Relaxed structures from a DFT study of F on O's site in amorphous Ga-Zn oxide (Ga:Zn = 2:1)

They can include metastable forms and reference structures, such as a clean host or a free molecule. Learned potentials proposed many of the starting structures, and made any amorphous part.

A periodic cell (FGa48O95Zn24, charge +1), relaxed in r2SCAN:
168
Lattice="12.6909 0 0 0 12.6909 0 0 0 12.6909" pbc="T T T"
Ga 10.465 1.927 0.095
O 3.828 2.358 0.109
Ga 10.418 11.521 0.161
O 3.357 6.21 0.302
O 5.378 9.241 0.323
O 8.207 9.858 0.315
O 11.473 0.372 0.427
Ga 7.678 0.661 0.502
Ga 5.522 2.994 0.457
Ga 7.466 5.489 0.594
O 7.294 7.301 0.569
Ga 8.927 8.19 0.652
Zn 1.017 10.317 0.761
Ga 2.204 2.839 0.86
O 3.562 11.946 0.934
O 8.851 1.946 1.034
O 1.211 4.438 0.968
O 2.629 9.106 1.066
Ga 4.138 10.236 1.21
O 12.324 8.897 1.349
O 11.542 5.841 1.502
O 11.334 2.716 1.581
O 1.485 1.366 1.718
O 10.067 10.752 1.835
Ga 12.307 4.199 1.894
Ga 0.206 7.182 1.864
Zn 5.922 8.066 1.904
O 7.129 12.225 1.877
Ga 3.199 5.699 2.042
Ga 8.141 10.633 2.119
Ga 12.43 0.567 2.211
O 0.65 11.547 2.208
O 6.043 3.043 2.269
O 8.005 5.345 2.335
O 9.641 8.054 2.332
Ga 2.713 0.13 2.399
O 3.295 3.881 2.416
O 1.808 6.752 2.676
Ga 11.068 9.186 2.703
Zn 9.682 2.012 2.792
O 4.582 6.859 2.789
O 4.255 1.068 2.89
O 7.091 9.264 2.885
Zn 3.014 8.377 3.025
O 4.356 9.858 3.002
O 10.724 0.463 3.099
Zn 5.867 0.032 3.223
Ga 7.278 3.981 3.273
Ga 4.482 2.832 3.355
Zn 8.989 6.631 3.536
O 12.678 4.186 3.653
O 11.999 7.568 3.654
O 8.477 2.8 4.026
Ga 0.903 10.854 4.024
O 8.598 10.98 4.026
O 2.508 11.926 4.006
O 0.393 0.998 4.12
O 11.595 10.356 4.107
Ga 10.272 11.732 4.123
O 1.62 9.133 4.186
O 9.987 5.278 4.472
Zn 5.209 6.177 4.454
Ga 12.634 2.66 4.627
Zn 11.776 5.721 4.596
Ga 7.73 9.424 4.604
Zn 4.023 10.869 4.647
O 6.622 4.885 4.731
O 8.438 7.802 5.038
Ga 0.574 7.889 5.015
O 5.059 2.826 5.059
O 5.482 12.286 5.065
Ga 9.447 3.775 5.293
O 10.926 2.633 5.456
O 3.54 5.382 5.48
Zn 1.609 0.365 5.635
O 0.673 6.152 5.639
O 1.126 3.137 5.941
O 0.815 11.204 5.926
O 10.473 12.228 5.932
Ga 1.892 4.821 5.97
Zn 4.749 1.257 6.11
O 5.393 7.207 6.105
O 6.644 9.854 6.057
Ga 6.45 3.685 6.205
O 3.678 9.781 6.199
Zn 11.72 10.319 6.301
Ga 10.924 1.194 6.587
O 9.736 9.688 6.638
Ga 6.358 11.626 6.573
Ga 9.162 7.95 6.723
O 0.031 8.638 6.654
Ga 5.174 8.899 6.688
O 3.038 0.878 6.769
O 8.384 4.019 6.752
Ga 4.381 5.959 7.026
Zn 1.914 9.967 7.024
O 7.979 12.327 6.996
O 6.459 2.01 7.075
O 10.516 6.728 7.075
O 12.684 1.075 7.233
Ga 9.483 11.323 7.464
O 5.603 4.69 7.563
Ga 0.933 2.818 7.844
O 2.074 4.411 7.82
Ga 7.89 1.293 7.932
Zn 9.075 5.423 7.851
O 9.753 1.45 7.995
Ga 11.902 7.616 7.994
O 5.211 11.738 7.971
O 8.117 7.233 8.137
O 11.434 11.167 8.163
O 3.353 6.801 8.282
Ga 0 12.423 8.521
Zn 3.17 0.471 8.608
O 5.367 8.697 8.554
O 12.052 3.373 8.655
O 1.978 9.104 8.762
O 0.211 6.407 8.927
O 1.659 11.799 8.928
Ga 1.933 5.85 8.957
Ga 6.688 7.59 9.249
O 1.905 1.954 9.26
Ga 3.644 8.464 9.323
O 9.062 11.004 9.265
Ga 5.983 4.415 9.358
Zn 10.895 2.046 9.475
Zn 11.704 5.003 9.549
O 11.041 8.38 9.466
O 7.405 0.763 9.63
O 7.542 3.543 9.737
O 9.746 5.432 9.704
Ga 5.092 11.396 9.742
Zn 10.789 10.274 9.81
O 5.891 6.121 10.039
O 12.105 0.606 10.077
Zn 9.437 7.507 10.129
Ga 1.938 10.418 10.127
O 4.794 3.29 10.162
O 4.366 0.374 10.265
O 3.79 10.247 10.292
Zn 5.922 1.727 10.363
Ga 8.089 11.965 10.424
Zn 2.923 3.257 10.452
O 2.185 5.083 10.615
O 7.633 8.36 10.622
Ga 8.946 4.055 10.729
Ga 0.926 1.308 10.779
O 3.568 7.614 10.925
O 6.523 11.043 10.883
O 10.081 2.624 11.129
O 11.913 4.957 11.512
Zn 4.678 6.051 11.593
O 1.176 9.629 11.595
F 1.845 12.585 11.566
O 11.105 10.355 11.674
O 1.41 2.703 11.791
Zn 12.056 8.647 11.895
Ga 6.79 9.465 11.863
Ga 0.986 5.258 11.985
Zn 3.846 0.465 12.137
O 10.204 7.54 12.115
O 8.87 12.398 12.072
O 6.293 1.496 12.35
O 9.01 4.94 12.378
Ga 2.49 7.875 12.363
Ga 10.671 5.796 12.544
O 0.767 7.076 12.527
O 5.972 4.691 12.603

A periodic cell (FGa48O95Zn24, charge +1), relaxed in HSE06:
168
Lattice="12.6909 0 0 0 12.6909 0 0 0 12.6909" pbc="T T T"
Ga 10.469 1.929 0.096
O 3.846 2.342 0.144
Ga 10.415 11.526 0.158
O 3.357 6.216 0.298
O 5.383 9.253 0.319
O 8.204 9.852 0.318
O 11.464 0.372 0.435
Ga 7.685 0.661 0.502
Ga 5.531 2.997 0.469
Ga 7.47 5.489 0.609
O 7.294 7.296 0.585
Ga 8.918 8.189 0.661
Ga 2.21 2.824 0.848
Zn 1.016 10.31 0.756
O 1.213 4.415 0.95
O 3.584 11.948 0.948
O 8.862 1.932 1.036
O 2.63 9.111 1.054
Ga 4.137 10.232 1.209
O 12.32 8.894 1.345
O 11.559 5.832 1.498
O 11.332 2.722 1.568
O 1.492 1.357 1.717
O 10.063 10.751 1.825
Ga 12.32 4.188 1.884
Ga 0.207 7.183 1.856
Zn 5.918 8.082 1.91
O 7.145 12.234 1.881
Ga 3.207 5.704 2.034
Ga 8.146 10.638 2.118
Ga 12.437 0.551 2.213
O 0.639 11.536 2.21
O 6.047 3.048 2.279
O 8.007 5.34 2.344
O 9.643 8.057 2.333
Ga 2.73 0.138 2.402
O 3.305 3.894 2.417
O 1.807 6.748 2.655
Ga 11.066 9.191 2.693
Zn 9.692 2.006 2.791
O 4.581 6.851 2.793
O 4.259 1.075 2.913
O 7.099 9.275 2.885
Zn 3.006 8.371 3.022
O 4.361 9.836 2.991
O 10.74 0.459 3.109
Zn 5.883 0.053 3.227
Ga 7.282 3.981 3.283
Ga 4.483 2.842 3.356
Zn 8.995 6.63 3.547
O 12.677 4.162 3.641
O 12.003 7.566 3.641
O 8.491 2.81 4.021
Ga 0.906 10.844 4.015
O 8.612 10.975 4.023
O 2.512 11.91 3.986
O 0.41 1.002 4.116
O 11.592 10.351 4.099
Ga 10.279 11.729 4.127
O 1.614 9.122 4.192
O 9.995 5.282 4.489
Zn 5.19 6.166 4.467
Ga 12.635 2.652 4.634
Zn 11.792 5.708 4.551
Ga 7.736 9.427 4.599
Zn 4.035 10.86 4.632
O 6.613 4.878 4.732
O 8.439 7.812 5.043
Ga 0.555 7.888 5.013
O 5.058 2.832 5.058
O 5.497 12.275 5.062
Ga 9.452 3.776 5.295
O 10.924 2.623 5.451
O 3.533 5.37 5.506
Zn 1.62 0.35 5.624
O 0.675 6.151 5.617
O 0.82 11.196 5.912
O 10.472 12.227 5.933
O 1.112 3.144 5.951
Ga 1.882 4.824 5.981
O 6.643 9.846 6.048
Zn 4.756 1.255 6.092
O 5.378 7.199 6.112
Ga 6.452 3.69 6.21
O 3.693 9.771 6.186
Zn 11.723 10.324 6.306
Ga 10.916 1.192 6.587
Ga 6.361 11.613 6.57
O 8.385 4.032 6.744
Ga 9.151 7.957 6.729
O 0.018 8.63 6.651
Ga 5.181 8.891 6.687
O 9.736 9.687 6.652
O 3.052 0.854 6.757
Ga 4.378 5.953 7.041
Zn 1.928 9.948 6.994
O 7.979 12.315 6.993
O 6.476 2.009 7.056
O 10.498 6.741 7.092
O 12.667 1.078 7.242
Ga 9.484 11.321 7.464
O 5.6 4.685 7.571
Ga 0.904 2.828 7.846
O 2.043 4.421 7.827
Ga 7.887 1.276 7.923
Zn 9.07 5.436 7.853
O 9.744 1.45 7.988
Ga 11.884 7.623 7.997
O 5.229 11.721 7.972
O 8.102 7.241 8.134
O 11.435 11.176 8.165
O 3.345 6.795 8.29
O 5.361 8.683 8.549
Ga 12.682 12.433 8.529
Zn 3.156 0.476 8.602
O 12.031 3.38 8.656
O 1.993 9.119 8.746
O 0.197 6.417 8.92
Ga 1.915 5.862 8.956
O 1.642 11.818 8.963
O 1.894 1.961 9.242
Ga 6.683 7.592 9.253
Ga 3.644 8.464 9.321
O 9.065 11.026 9.264
Ga 5.978 4.417 9.367
Zn 10.885 2.046 9.477
O 11.029 8.384 9.47
O 7.402 0.767 9.622
Zn 11.697 5.011 9.556
O 9.734 5.433 9.713
Ga 5.092 11.399 9.739
O 7.529 3.556 9.769
Zn 10.778 10.276 9.809
O 5.885 6.124 10.036
O 12.109 0.623 10.081
Zn 9.433 7.501 10.141
Ga 1.942 10.414 10.12
O 4.785 3.293 10.158
O 4.37 0.372 10.264
O 3.791 10.249 10.279
Zn 5.922 1.733 10.372
Zn 2.909 3.275 10.419
Ga 8.083 11.974 10.419
O 2.161 5.092 10.61
O 7.621 8.355 10.63
Ga 8.943 4.06 10.742
Ga 0.945 1.296 10.767
O 3.563 7.626 10.925
O 6.527 11.041 10.871
O 10.079 2.633 11.136
O 11.912 4.968 11.518
Zn 4.687 6.068 11.599
O 1.175 9.627 11.583
F 1.85 12.587 11.58
O 11.105 10.366 11.673
O 1.446 2.682 11.778
Zn 12.048 8.657 11.894
Ga 6.792 9.475 11.863
Ga 0.983 5.266 11.99
Zn 3.856 0.466 12.142
O 10.197 7.535 12.13
O 8.863 12.393 12.069
O 6.309 1.508 12.358
O 9.01 4.947 12.387
Ga 2.486 7.873 12.361
O 0.769 7.077 12.53
O 5.979 4.691 12.621
Ga 10.671 5.796 12.554

A periodic cell (FGa48O95Zn24, charge -1), relaxed in r2SCAN:
168
Lattice="12.6909 0 0 0 12.6909 0 0 0 12.6909" pbc="T T T"
O 3.775 2.528 0.019
Ga 10.353 2.072 0.071
Ga 10.685 5.416 0.073
Ga 10.373 11.552 0.165
O 3.406 6.301 0.349
O 5.407 9.232 0.329
O 8.289 9.806 0.314
O 11.269 0.486 0.487
Ga 7.595 0.607 0.46
Ga 5.471 3.062 0.469
Ga 7.439 5.528 0.539
O 7.305 7.346 0.557
Ga 9.011 8.122 0.66
Zn 0.969 10.347 0.725
O 10.819 3.617 0.927
O 3.815 12.03 0.938
O 8.725 1.921 1.023
Ga 1.996 2.432 1.012
O 1.384 4.366 0.969
O 2.641 9.214 1.05
Ga 4.191 10.283 1.212
O 12.34 8.912 1.359
O 11.715 5.838 1.593
Ga 12.398 4.002 1.835
O 0.251 2.179 1.856
Ga 0.243 7.193 1.853
Zn 5.906 8.069 1.926
O 10.086 10.805 1.874
O 7.188 12.187 1.891
Ga 3.147 5.653 2.035
Ga 8.188 10.581 2.115
O 6.084 3.175 2.237
O 0.499 11.581 2.161
Ga 2.893 0.417 2.306
Ga 12.284 0.531 2.287
O 8.066 5.409 2.271
O 9.65 8.114 2.375
O 3.354 3.967 2.684
O 1.831 6.797 2.695
Ga 11.117 9.204 2.734
Zn 9.299 1.792 2.816
O 4.574 6.889 2.787
O 7.101 9.262 2.896
O 4.509 1.109 2.981
Zn 3.034 8.398 3.001
O 4.399 9.86 3.002
O 10.612 0.539 3.206
Ga 7.297 4.112 3.263
Zn 5.988 12.647 3.299
Ga 4.595 2.893 3.414
Zn 9.001 6.674 3.544
O 12.54 4.149 3.651
O 12.004 7.643 3.692
O 2.562 12.002 3.854
Ga 0.958 10.949 3.97
O 8.406 2.857 4.055
O 11.598 10.403 4.134
O 8.569 11 4.055
O 0.347 0.882 4.233
O 1.625 9.192 4.154
Ga 10.248 11.724 4.175
Zn 11.787 5.754 4.441
Zn 5.128 6.168 4.444
O 9.963 5.348 4.539
Ga 12.651 2.612 4.579
Ga 7.716 9.431 4.621
Zn 4.001 10.909 4.609
O 6.625 4.967 4.73
O 8.448 7.825 5.041
Ga 0.613 7.92 5.018
O 5.173 2.846 5.118
O 5.522 12.259 5.126
Ga 9.494 3.785 5.272
O 10.932 2.626 5.457
O 3.524 5.358 5.509
Zn 1.676 0.386 5.624
O 0.68 6.16 5.58
O 1.12 3.11 5.928
O 0.881 11.222 5.899
Ga 1.859 4.81 5.962
O 10.485 12.232 5.973
Zn 4.824 1.268 6.128
O 5.322 7.23 6.086
O 6.667 9.832 6.105
Ga 6.512 3.713 6.214
O 3.697 9.835 6.193
Zn 11.772 10.307 6.271
Ga 10.948 1.21 6.596
O 9.754 9.697 6.625
Ga 6.37 11.596 6.637
O 8.414 4.02 6.73
Ga 9.171 7.968 6.726
O 0.07 8.641 6.678
Ga 5.163 8.909 6.701
O 3.1 0.879 6.765
Ga 4.366 5.959 7.03
O 7.994 12.303 7.041
O 6.5 2.025 7.125
O 10.537 6.78 7.117
Zn 1.95 10.02 7.052
O 0.007 1.067 7.254
O 5.631 4.726 7.544
Ga 9.525 11.313 7.479
O 2.066 4.38 7.812
Zn 9.093 5.458 7.795
Ga 0.959 2.793 7.871
Ga 7.919 1.282 7.964
O 9.775 1.432 8.009
O 8.047 7.196 8.022
Ga 11.945 7.619 8.036
O 5.221 11.708 8.027
O 11.477 11.088 8.16
O 3.355 6.755 8.327
Ga 0.019 12.374 8.479
Zn 3.205 0.492 8.617
O 5.368 8.676 8.566
O 12.07 3.351 8.67
O 1.996 9.121 8.767
O 0.258 6.373 8.915
O 1.694 11.774 8.872
Ga 1.965 5.76 9.02
Ga 6.727 7.574 9.233
O 1.916 1.915 9.306
Ga 5.929 4.425 9.341
Ga 3.638 8.447 9.328
O 9.116 10.988 9.278
Zn 10.941 2.014 9.493
O 7.404 0.723 9.649
Zn 11.737 4.987 9.581
O 9.754 5.402 9.637
O 11.094 8.337 9.562
O 7.474 3.507 9.686
Ga 5.086 11.369 9.799
Zn 10.828 10.245 9.855
O 5.893 6.126 10.04
O 12.094 0.507 10.052
O 4.75 3.261 10.086
Ga 1.945 10.441 10.162
O 4.387 0.365 10.286
Zn 5.94 1.763 10.307
Zn 9.549 7.364 10.306
O 3.788 10.219 10.331
Ga 8.074 11.904 10.409
Ga 8.893 4.054 10.637
O 7.713 8.302 10.607
Zn 2.94 3.145 10.748
O 2.201 4.985 10.678
Ga 0.954 1.12 10.759
O 3.533 7.592 10.917
O 6.543 10.947 10.883
O 9.941 2.57 11.03
O 11.979 5.022 11.496
F 1.8 12.309 11.496
Zn 4.65 6.062 11.593
O 1.15 9.581 11.578
O 11.114 10.351 11.734
O 1.353 2.411 11.901
Zn 12.03 8.548 11.909
Ga 6.853 9.365 11.894
Ga 1.029 5.266 12.072
O 8.797 12.353 12.063
Zn 4.089 0.578 12.206
O 8.891 5.002 12.225
O 10.278 7.35 12.227
O 6.176 1.468 12.374
Ga 2.506 7.934 12.38
O 5.947 4.726 12.556
O 0.825 7.092 12.556

A periodic cell (FGa48O95Zn24, charge -1), relaxed in HSE06:
168
Lattice="12.6909 0 0 0 12.6909 0 0 0 12.6909" pbc="T T T"
O 3.781 2.525 0.021
Ga 10.358 2.073 0.072
Ga 10.693 5.416 0.078
Ga 10.364 11.553 0.16
O 5.415 9.243 0.324
O 8.281 9.802 0.318
O 3.422 6.312 0.356
O 11.253 0.48 0.488
Ga 7.603 0.615 0.463
Ga 5.47 3.063 0.474
Ga 7.447 5.524 0.552
O 7.309 7.338 0.572
Ga 9.004 8.123 0.668
Zn 0.975 10.35 0.717
O 10.83 3.618 0.916
O 3.835 12.033 0.948
O 8.74 1.913 1.03
Ga 1.982 2.412 0.98
O 1.385 4.346 0.959
O 2.647 9.223 1.033
Ga 4.196 10.285 1.206
O 12.344 8.911 1.355
O 11.735 5.83 1.588
O 0.242 2.159 1.821
Ga 12.409 3.983 1.823
Ga 0.251 7.192 1.842
Zn 5.912 8.083 1.927
O 10.083 10.796 1.863
O 7.203 12.202 1.9
Ga 3.179 5.684 2.047
Ga 8.191 10.59 2.115
O 6.085 3.164 2.241
O 0.499 11.577 2.168
Ga 2.896 0.417 2.307
Ga 12.287 0.524 2.289
O 8.059 5.399 2.282
O 9.653 8.113 2.376
O 3.389 4.018 2.713
O 1.839 6.81 2.679
Ga 11.117 9.203 2.723
Zn 9.31 1.782 2.823
O 4.582 6.907 2.803
O 7.107 9.276 2.896
O 4.495 1.118 3
Zn 3.031 8.413 3.002
O 4.399 9.865 2.99
O 10.621 0.523 3.21
Ga 7.295 4.101 3.268
Zn 5.987 12.672 3.294
Ga 4.593 2.902 3.419
O 12.532 4.117 3.636
Zn 9.004 6.668 3.551
O 12.009 7.64 3.674
O 2.56 11.997 3.85
Ga 0.959 10.943 3.968
O 8.416 2.859 4.051
O 11.597 10.394 4.127
O 8.584 10.993 4.053
O 0.359 0.894 4.225
O 1.62 9.188 4.166
Ga 10.256 11.715 4.182
Zn 11.797 5.741 4.395
O 9.973 5.343 4.54
Zn 5.11 6.153 4.46
Ga 12.644 2.608 4.597
Ga 7.724 9.433 4.614
Zn 4.011 10.911 4.602
O 6.615 4.953 4.726
O 8.449 7.831 5.042
Ga 0.597 7.914 5.009
O 5.18 2.843 5.118
O 5.536 12.252 5.121
Ga 9.493 3.787 5.272
O 10.923 2.616 5.46
O 3.517 5.348 5.538
Zn 1.685 0.376 5.615
O 0.68 6.155 5.552
O 1.106 3.118 5.941
O 0.882 11.215 5.894
Ga 1.848 4.813 5.974
O 10.485 12.228 5.974
Zn 4.831 1.263 6.122
O 5.307 7.219 6.097
O 6.666 9.824 6.092
Ga 6.511 3.712 6.217
O 3.715 9.822 6.178
Zn 11.774 10.307 6.277
Ga 10.94 1.204 6.6
O 9.754 9.693 6.636
Ga 6.376 11.583 6.628
O 8.412 4.032 6.721
Ga 9.16 7.971 6.728
O 0.061 8.628 6.67
Ga 5.172 8.899 6.699
O 3.111 0.859 6.76
Ga 4.364 5.952 7.048
Zn 1.961 9.988 7.012
O 7.996 12.29 7.036
O 6.512 2.022 7.117
O 10.52 6.785 7.122
O 12.682 1.067 7.262
Ga 9.526 11.308 7.479
O 5.628 4.719 7.551
O 2.035 4.39 7.819
Zn 9.082 5.467 7.801
Ga 0.935 2.801 7.877
Ga 7.914 1.263 7.956
O 9.765 1.428 8.003
O 8.032 7.203 8.016
Ga 11.927 7.617 8.03
O 5.242 11.689 8.023
O 11.476 11.094 8.161
O 3.349 6.746 8.339
Ga 0.009 12.38 8.488
Zn 3.187 0.5 8.618
O 5.365 8.662 8.561
O 12.052 3.354 8.675
O 2.015 9.13 8.746
O 0.246 6.379 8.906
O 1.674 11.797 8.921
Ga 1.95 5.767 9.024
Ga 6.726 7.574 9.237
O 1.905 1.922 9.293
Ga 5.928 4.424 9.347
Ga 3.642 8.443 9.327
O 9.116 11.007 9.277
Zn 10.926 2.01 9.493
O 11.077 8.337 9.548
O 7.402 0.725 9.643
Zn 11.73 4.991 9.585
O 9.743 5.402 9.645
O 7.466 3.52 9.716
Ga 5.086 11.37 9.79
Zn 10.815 10.24 9.85
O 5.891 6.127 10.034
O 12.094 0.52 10.055
O 4.748 3.264 10.084
Ga 1.948 10.425 10.148
O 4.393 0.361 10.282
Zn 5.942 1.767 10.319
Zn 9.551 7.36 10.323
O 3.789 10.22 10.315
Ga 8.068 11.911 10.405
O 7.702 8.296 10.616
Ga 0.963 1.115 10.747
Zn 2.936 3.16 10.736
Ga 8.892 4.058 10.652
O 2.189 5 10.68
O 3.538 7.605 10.922
O 6.545 10.943 10.867
O 9.94 2.578 11.037
O 11.982 5.038 11.499
F 1.806 12.344 11.538
Zn 4.665 6.074 11.598
O 1.141 9.593 11.564
O 11.102 10.356 11.73
O 1.363 2.417 11.874
Zn 12.027 8.563 11.924
Ga 6.855 9.378 11.89
Ga 1.028 5.265 12.08
O 8.782 12.347 12.063
Zn 4.086 0.58 12.206
O 8.898 5.007 12.237
O 10.275 7.354 12.241
O 6.189 1.478 12.381
Ga 2.516 7.925 12.388
O 5.955 4.726 12.573
O 0.838 7.092 12.559

A periodic cell (Ga48O96Zn24), relaxed in r2SCAN:
168
Lattice="12.6909 0 0 0 12.6909 0 0 0 12.6909" pbc="T T T"
Ga 10.359 2.11 0.094
O 3.826 2.496 0.108
Ga 10.476 11.62 0.223
O 5.366 9.323 0.312
O 8.218 9.83 0.324
O 11.169 3.697 0.433
O 3.388 6.277 0.358
Ga 5.528 3.058 0.522
O 11.358 0.566 0.566
Ga 7.701 0.707 0.623
Ga 7.462 5.523 0.582
O 7.275 7.333 0.577
Ga 8.958 8.174 0.697
O 3.334 12.014 0.773
Ga 2.146 2.843 0.872
O 1.218 4.468 0.931
Zn 1.044 10.368 0.865
O 8.827 2.033 1.178
Ga 4.188 10.413 1.191
O 2.752 9.188 1.25
O 12.373 8.95 1.446
O 11.579 5.903 1.619
Zn 5.914 8.082 1.835
O 10.079 10.688 1.806
O 1.456 1.47 1.881
Ga 12.257 4.131 1.919
Ga 0.195 7.189 1.926
O 7.147 12.197 1.906
Ga 3.127 5.686 2.058
Ga 8.166 10.621 2.126
O 6.052 3.063 2.304
O 8.039 5.347 2.312
O 0.652 11.639 2.26
Ga 2.641 0.144 2.411
Ga 12.301 0.661 2.383
O 3.332 3.902 2.44
O 9.618 8.086 2.404
O 11.62 2.495 2.676
Ga 11.058 9.222 2.749
O 4.247 1.043 2.808
O 1.785 6.746 2.752
O 4.521 7.05 2.818
Zn 9.679 1.919 2.943
O 7.046 9.255 2.871
O 4.625 10.649 2.946
O 10.546 0.258 3.146
Zn 2.96 8.33 3.057
Zn 5.655 12.382 3.177
Ga 7.331 3.979 3.266
Ga 4.484 2.784 3.361
Zn 9.005 6.636 3.565
O 0.251 4.396 3.681
O 11.989 7.647 3.714
O 8.457 2.8 4.114
Ga 0.855 10.922 4.077
O 8.589 10.893 4.071
O 2.452 12.018 4.09
O 1.664 9.194 4.207
O 11.613 10.358 4.19
O 0.206 0.869 4.337
Ga 10.227 11.659 4.313
Ga 12.556 2.696 4.405
Zn 5.193 6.194 4.406
O 9.996 5.27 4.474
Zn 11.784 5.761 4.522
Ga 7.642 9.389 4.595
O 6.577 4.883 4.681
Zn 3.912 10.913 4.754
Ga 0.572 7.947 5.041
O 4.948 2.851 5.1
O 8.418 7.818 5.063
O 5.38 12.329 5.19
Ga 9.467 3.781 5.339
O 3.465 5.465 5.286
O 11.001 2.74 5.567
Ga 1.798 4.827 5.633
Zn 1.534 0.352 5.693
O 1.238 3.067 5.684
O 0.633 6.228 5.689
O 0.863 11.177 6.013
O 5.309 7.161 6.1
O 6.582 9.846 6.07
O 10.512 12.238 6.072
Zn 4.73 1.269 6.152
Ga 6.418 3.697 6.17
O 3.657 9.741 6.234
Zn 11.766 10.364 6.45
Ga 11.083 1.235 6.601
Ga 6.295 11.613 6.629
O 8.33 4.062 6.738
Ga 9.143 8.018 6.743
O 0.066 8.663 6.709
Ga 5.156 8.837 6.706
O 9.779 9.733 6.745
O 2.924 1.125 6.92
Ga 4.208 5.894 6.934
O 6.448 2.018 7.056
O 10.477 6.776 7.063
Zn 1.888 9.857 7.057
O 7.94 12.266 7.059
O 0.108 1.094 7.339
Ga 1.693 2.56 7.44
O 5.478 4.668 7.491
O 2.243 4.403 7.551
Ga 9.511 11.37 7.563
Zn 8.999 5.496 7.803
Ga 7.874 1.28 7.898
O 9.741 1.457 7.907
O 8.007 7.242 8.024
Ga 11.888 7.586 7.992
O 5.132 11.825 8.026
O 3.303 6.765 8.286
O 11.552 11.183 8.293
O 5.352 8.685 8.568
O 0.198 6.247 8.702
Ga 0.046 12.496 8.723
Zn 3.195 0.496 8.813
O 1.985 9.117 8.835
Ga 1.906 5.681 8.855
O 2.007 2.112 9.227
O 1.711 11.908 9.209
O 12.073 3.219 9.293
Ga 5.894 4.455 9.275
Ga 6.704 7.591 9.252
Ga 3.644 8.398 9.339
O 9.173 11.091 9.372
Zn 10.607 1.895 9.547
O 11.058 8.342 9.496
O 7.433 0.767 9.626
O 7.439 3.553 9.641
Zn 11.642 5.03 9.558
O 9.682 5.429 9.639
Ga 5.122 11.415 9.798
Zn 10.868 10.239 9.896
O 5.861 6.132 10.021
O 12.072 0.689 10.196
O 4.806 3.295 10.158
Ga 2.013 10.398 10.203
Zn 9.536 7.419 10.318
O 3.855 10.23 10.327
O 4.438 0.398 10.379
Zn 6.04 1.827 10.386
Ga 0.475 2.184 10.353
Ga 8.129 12.014 10.502
O 2.167 5.053 10.585
O 7.67 8.333 10.623
Zn 3.009 3.216 10.679
Ga 8.827 4.08 10.657
O 6.58 11.033 10.879
O 3.592 7.644 10.985
O 9.671 2.489 11.09
O 12.012 5.51 11.371
Zn 4.669 6.065 11.607
O 1.328 9.675 11.739
O 1.485 2.533 11.79
O 11.221 10.413 11.767
Ga 6.824 9.448 11.867
Ga 1.032 5.431 12.004
Zn 12.021 8.611 12.089
O 8.902 5.057 12.232
O 10.238 7.469 12.24
O 8.867 12.432 12.161
Zn 4.114 0.611 12.269
O 6.256 1.49 12.437
Ga 2.565 8.014 12.451
O 5.951 4.732 12.619
Ga 10.711 5.53 12.661
O 0.874 7.205 12.659
